Relaxed structures: Ca4FeNi2C5

Biaxial strain was applied to Ca4FeNi2C5 in the (001) plane. Positive strain is tensile. Indices refer to the conventional cell of the ordered crystal (C2/m). The atoms and the rest of the lattice relaxed, so that the only stress is the imposed one.

Ca4FeNi2C5 (C2/m), spin-polarized, not the ground state, relaxed in HSE06 (doubtful):
{"group": "C2/m", "cell": {"a": 11.163, "b": 3.885, "c": 9.707, "beta": 112.92}, "sites": [["C", "2b", 0, 0.5, 0], ["C", "4i", 0.1039, 0.5, 0.6884], ["C", "4i", 0.174, 0.5, 0.6105], ["Ca", "4i", 0.101, 0, 0.3963], ["Ca", "4i", 0.2487, 0.5, 0.1637], ["Fe", "2a", 0, 0, 0], ["Ni", "4i", 0.0413, 0.5, 0.834]]}

Ca4FeNi2C5 (C2/m), -3% biaxial strain in the (001) plane, spin-polarized, not the ground state, relaxed in PBEsol:
{"group": "C2/m", "cell": {"a": 10.653, "b": 3.622, "c": 9.965, "beta": 111.28}, "sites": [["C", "2b", 0, 0.5, 0], ["C", "4i", 0.0971, 0.5, 0.6897], ["C", "4i", 0.1682, 0.5, 0.6082], ["Ca", "4i", 0.1008, 0, 0.4018], ["Ca", "4i", 0.2457, 0.5, 0.1625], ["Fe", "2a", 0, 0, 0], ["Ni", "4i", 0.0363, 0.5, 0.8349]]}

Ca4FeNi2C5 (C2/m), -3% biaxial strain in the (001) plane, spin-polarized, not the ground state, relaxed in HSE06 (doubtful):
{"group": "C2/m", "cell": {"a": 10.818, "b": 3.774, "c": 9.929, "beta": 111.09}, "sites": [["C", "2b", 0, 0.5, 0], ["C", "4i", 0.0994, 0.5, 0.6897], ["C", "4i", 0.1678, 0.5, 0.6076], ["Ca", "4i", 0.1004, 0, 0.3985], ["Ca", "4i", 0.25, 0, 0.8353], ["Fe", "2a", 0, 0, 0], ["Ni", "4i", 0.0383, 0.5, 0.8358]]}

Ca4FeNi2C5 (C2/m), -1.5% biaxial strain in the (001) plane, spin-polarized, not the ground state, relaxed in PBEsol:
{"group": "C2/m", "cell": {"a": 10.817, "b": 3.678, "c": 9.832, "beta": 112.06}, "sites": [["C", "2b", 0, 0.5, 0], ["C", "4i", 0.0988, 0.5, 0.689], ["C", "4i", 0.1707, 0.5, 0.6091], ["Ca", "4i", 0.1011, 0, 0.4008], ["Ca", "4i", 0.2454, 0.5, 0.1632], ["Fe", "2a", 0, 0, 0], ["Ni", "4i", 0.0382, 0.5, 0.8351]]}

Ca4FeNi2C5 (C2/m), -1.5% biaxial strain in the (001) plane, spin-polarized, not the ground state, relaxed in HSE06 (doubtful):
{"group": "C2/m", "cell": {"a": 10.986, "b": 3.833, "c": 9.808, "beta": 111.85}, "sites": [["C", "2b", 0, 0.5, 0], ["C", "4i", 0.1014, 0.5, 0.6896], ["C", "4i", 0.1702, 0.5, 0.6087], ["Ca", "4i", 0.1008, 0, 0.3975], ["Ca", "4i", 0.2496, 0.5, 0.1648], ["Fe", "2a", 0, 0, 0], ["Ni", "4i", 0.0403, 0.5, 0.8364]]}

Ca4FeNi2C5 (C2/m), +1.5% biaxial strain in the (001) plane, spin-polarized, not the ground state, relaxed in PBEsol:
{"group": "C2/m", "cell": {"a": 11.147, "b": 3.79, "c": 9.585, "beta": 113.38}, "sites": [["C", "2b", 0, 0.5, 0], ["C", "4i", 0.1025, 0.5, 0.6887], ["C", "4i", 0.1748, 0.5, 0.6106], ["Ca", "4i", 0.1017, 0, 0.3983], ["Ca", "4i", 0.2456, 0.5, 0.1643], ["Fe", "2a", 0, 0, 0], ["Ni", "4i", 0.0418, 0.5, 0.836]]}

Ca4FeNi2C5 (C2/m), +1.5% biaxial strain in the (001) plane, spin-polarized, not the ground state, relaxed in HSE06 (doubtful):
{"group": "C2/m", "cell": {"a": 11.32, "b": 3.949, "c": 9.596, "beta": 113.51}, "sites": [["C", "2b", 0, 0.5, 0], ["C", "4i", 0.1061, 0.5, 0.6888], ["C", "4i", 0.1758, 0.5, 0.6112], ["Ca", "4i", 0.1015, 0, 0.3948], ["Ca", "4i", 0.2484, 0.5, 0.1635], ["Fe", "2a", 0, 0, 0], ["Ni", "4i", 0.0432, 0.5, 0.8345]]}

Ca4FeNi2C5 (C2/m), +3% biaxial strain in the (001) plane, spin-polarized, not the ground state, relaxed in PBEsol:
{"group": "C2/m", "cell": {"a": 11.312, "b": 3.846, "c": 9.471, "beta": 113.93}, "sites": [["C", "2b", 0, 0.5, 0], ["C", "4i", 0.1045, 0.5, 0.6889], ["C", "4i", 0.1767, 0.5, 0.6115], ["Ca", "4i", 0.1023, 0, 0.3972], ["Ca", "4i", 0.246, 0.5, 0.1648], ["Fe", "2a", 0, 0, 0], ["Ni", "4i", 0.0433, 0.5, 0.8365]]}

Ca4FeNi2C5 (C2/m), +3% biaxial strain in the (001) plane, spin-polarized, not the ground state, relaxed in HSE06 (doubtful):
{"group": "C2/m", "cell": {"a": 11.487, "b": 4.008, "c": 9.489, "beta": 114.06}, "sites": [["C", "2b", 0, 0.5, 0], ["C", "4i", 0.1085, 0.5, 0.6897], ["C", "4i", 0.1778, 0.5, 0.6123], ["Ca", "4i", 0.1021, 0, 0.3937], ["Ca", "4i", 0.248, 0.5, 0.1631], ["Fe", "2a", 0, 0, 0], ["Ni", "4i", 0.0451, 0.5, 0.8353]]}

Ca4FeNi2C5 (C2/m), +3% biaxial strain in the (001) plane, other dimensions held, spin-polarized, not the ground state, relaxed in PBEsol:
{"group": "C2/m", "cell": {"a": 11.312, "b": 3.846, "c": 9.75, "beta": 113.36}, "sites": [["C", "2b", 0, 0.5, 0], ["C", "4i", 0.1028, 0.5, 0.6924], ["C", "4i", 0.1728, 0.5, 0.6136], ["Ca", "4i", 0.1025, 0, 0.3967], ["Ca", "4i", 0.2464, 0.5, 0.1643], ["Fe", "2a", 0, 0, 0], ["Ni", "4i", 0.0417, 0.5, 0.8378]]}

Ca4FeNi2C5 (C2/m), +3% biaxial strain in the (001) plane, other dimensions held, spin-polarized, not the ground state, relaxed in HSE06 (doubtful):
{"group": "C2/m", "cell": {"a": 11.488, "b": 4.008, "c": 9.74, "beta": 113.16}, "sites": [["C", "2b", 0, 0.5, 0], ["C", "4i", 0.1071, 0.5, 0.6922], ["C", "4i", 0.1748, 0.5, 0.6139], ["Ca", "4i", 0.1022, 0, 0.393], ["Ca", "4i", 0.2483, 0.5, 0.1629], ["Fe", "2a", 0, 0, 0], ["Ni", "4i", 0.0437, 0.5, 0.8363]]}
